Relaxed structures from a DFT study of a vacancy of C next to a vacancy of C in SiC (F-43m); 3C polytype

They can include metastable forms, forms that only their symmetry keeps from distorting, and reference structures, such as a clean host or a free molecule. Many lattices were held, and may come from another functional. Learned potentials proposed many of the starting structures, and made any amorphous part.

A supercell with the defect (106 C and 108 Si atoms, charge +1, net moment 1 μB), relaxed in HSE06:
214
Lattice="0 13.0701 0 -13.0701 0 0 0 0 13.0701" pbc="T T T"
Si -10.899 2.168 0.007
Si -6.534 2.166 0.01
Si -2.182 2.177 0.007
Si -8.725 4.342 0.026
Si -0.007 4.353 0.011
Si -10.903 6.535 0.011
Si -6.533 6.526 0.004
Si -2.177 6.536 -0.001
Si -4.357 13.068 0.003
Si -0.001 13.066 0.002
C -11.987 1.087 1.095
C -7.63 1.084 1.088
C -3.275 1.095 1.095
C -9.813 3.258 1.099
C -5.452 3.269 1.087
C -1.099 3.27 1.099
C -11.987 5.441 1.096
C -7.627 5.441 1.089
C -3.277 5.447 1.081
C -9.798 7.618 1.079
C -5.447 7.621 1.082
C -1.085 7.624 1.084
C -11.976 9.8 1.085
C -7.621 9.79 1.071
C -3.268 9.805 1.082
C -9.802 11.975 1.086
C -5.449 11.979 1.076
C -1.091 11.983 1.09
Si -6.536 0.001 2.177
Si -2.18 0.007 2.181
Si -8.718 2.169 2.183
Si -4.361 2.188 2.189
Si -0.008 2.179 2.186
Si -10.903 4.353 2.185
Si -6.536 4.357 2.182
Si -2.192 4.36 2.189
Si -8.715 6.535 2.178
Si -4.357 6.539 2.176
Si -0.007 6.538 2.185
Si -10.889 8.713 2.174
Si -6.532 8.717 2.171
Si -2.172 8.719 2.17
Si -13.067 10.894 2.176
Si -8.712 10.887 2.17
Si -4.354 10.905 2.165
Si -10.893 13.066 2.18
C -5.444 9.826 3.241
C -9.807 1.087 3.272
C -5.452 1.104 3.279
C -1.098 1.099 3.276
C -11.99 3.269 3.278
C -7.628 3.266 3.266
C -3.286 3.285 3.288
C -9.811 5.445 3.26
C -5.45 5.452 3.265
C -1.103 5.452 3.281
C -11.976 7.624 3.263
C -7.628 7.63 3.258
C -3.262 7.633 3.254
C -9.801 9.802 3.262
C -1.084 9.808 3.262
C -11.981 11.983 3.269
C -7.626 11.983 3.262
C -3.269 11.993 3.266
Si -8.725 4.352 4.34
Si -6.531 6.553 4.341
Si -4.343 8.749 4.316
Si -6.531 10.899 4.346
Si -2.172 10.906 4.35
Si -4.358 0.011 4.362
Si -0.003 0.007 4.358
Si -10.899 2.177 4.36
Si -6.547 2.197 4.375
Si -2.191 2.192 4.368
Si -4.376 4.385 4.384
Si -0.01 4.36 4.369
Si -10.891 6.536 4.355
Si -2.193 6.554 4.37
Si -13.062 8.719 4.35
Si -8.713 8.717 4.353
Si -10.889 10.893 4.354
Si -8.716 13.068 4.358
C -9.801 3.267 5.45
C -7.648 5.456 5.411
C -9.802 7.622 5.443
C -1.076 7.633 5.44
C -5.437 7.689 5.367
C -11.973 9.805 5.446
C -7.624 9.813 5.432
C -3.254 9.817 5.432
C -9.802 11.98 5.449
C -5.445 11.986 5.443
C -1.088 11.993 5.448
C -11.986 1.095 5.453
C -7.627 1.095 5.456
C -3.282 1.11 5.46
C -5.47 3.318 5.499
C -1.11 3.284 5.464
C -11.973 5.447 5.455
C -3.31 5.48 5.488
Si -2.183 0.011 6.537
Si -8.735 2.164 6.541
Si -0.011 2.187 6.539
Si -10.887 4.349 6.54
Si -13.068 6.539 6.535
Si -8.698 6.539 6.52
Si -4.361 6.698 6.539
Si -10.883 8.71 6.532
Si -6.518 8.721 6.5
Si -2.138 8.749 6.521
Si -13.057 10.905 6.532
Si -8.707 10.885 6.532
Si -4.347 10.896 6.526
Si -10.895 13.068 6.535
Si -6.535 13.067 6.537
Si -4.377 2.201 6.556
Si -6.641 4.389 6.565
Si -2.206 4.385 6.554
C -9.81 1.082 7.632
C -5.454 1.092 7.633
C -1.101 1.104 7.631
C -11.978 3.269 7.631
C -3.32 3.317 7.649
C -9.774 5.45 7.646
C -1.087 5.452 7.629
C -7.534 7.548 7.573
C -11.973 7.621 7.626
C -3.189 7.689 7.616
C -9.768 9.764 7.624
C -5.431 9.799 7.61
C -1.063 9.826 7.623
C -11.968 11.978 7.628
C -7.621 11.975 7.624
C -3.265 11.986 7.624
C -7.65 3.254 7.664
Si -6.026 6.355 8.203
Si 0 0 8.714
Si -10.903 2.166 8.712
Si -6.546 2.157 8.725
Si -2.197 2.196 8.726
Si -8.755 4.314 8.733
Si -0.004 4.357 8.715
Si -10.895 6.526 8.712
Si -2.162 6.553 8.709
Si -8.636 8.647 8.687
Si -13.062 8.717 8.711
Si -4.321 8.722 8.696
Si -10.87 10.872 8.709
Si -6.523 10.879 8.701
Si -2.168 10.899 8.709
Si -8.713 13.057 8.714
Si -4.359 13.067 8.714
Si -4.387 4.389 8.82
C -5.395 7.548 9.712
C -11.979 1.084 9.808
C -7.633 1.08 9.811
C -3.278 1.094 9.805
C -9.816 3.257 9.828
C -5.486 3.254 9.828
C -1.087 3.266 9.807
C -11.98 5.441 9.806
C -3.232 5.456 9.827
C -9.763 7.581 9.784
C -1.079 7.63 9.807
C -11.963 9.79 9.8
C -7.603 9.77 9.781
C -3.255 9.812 9.801
C -9.793 11.965 9.801
C -5.446 11.975 9.799
C -1.084 11.983 9.804
Si -6.508 8.647 10.814
Si -8.726 2.154 10.904
Si -4.363 2.164 10.913
Si -0.004 2.169 10.896
Si -10.918 4.342 10.904
Si -6.555 4.314 10.933
Si -2.161 4.352 10.904
Si -8.763 6.516 10.941
Si -4.341 6.539 10.876
Si 0 6.535 10.894
Si -10.876 8.701 10.889
Si -2.175 8.717 10.89
Si -13.063 10.886 10.89
Si -8.698 10.867 10.876
Si -4.353 10.884 10.885
Si -10.889 13.055 10.89
Si -6.536 13.057 10.892
Si -2.18 13.068 10.894
C -7.606 7.58 11.942
C -5.446 9.764 11.946
C -9.808 1.076 11.987
C -5.454 1.082 11.988
C -1.094 1.088 11.985
C -11.991 3.258 11.991
C -7.65 3.257 11.994
C -3.272 3.267 11.98
C -9.815 5.417 11.993
C -1.082 5.445 11.989
C -5.467 5.45 11.952
C -11.971 7.618 11.976
C -3.264 7.622 11.98
C -9.791 9.788 11.97
C -1.084 9.802 11.979
C -11.978 11.975 11.98
C -7.623 11.965 11.971
C -3.272 11.98 11.98
Si -6.53 10.872 13.048
Si -4.362 4.349 13.066
Si -13.066 8.713 13.067
Si -8.711 8.701 13.055
Si -4.353 8.709 13.062
Si -10.887 10.885 13.065
Si -2.177 10.893 13.067
Si -8.712 13.055 13.068
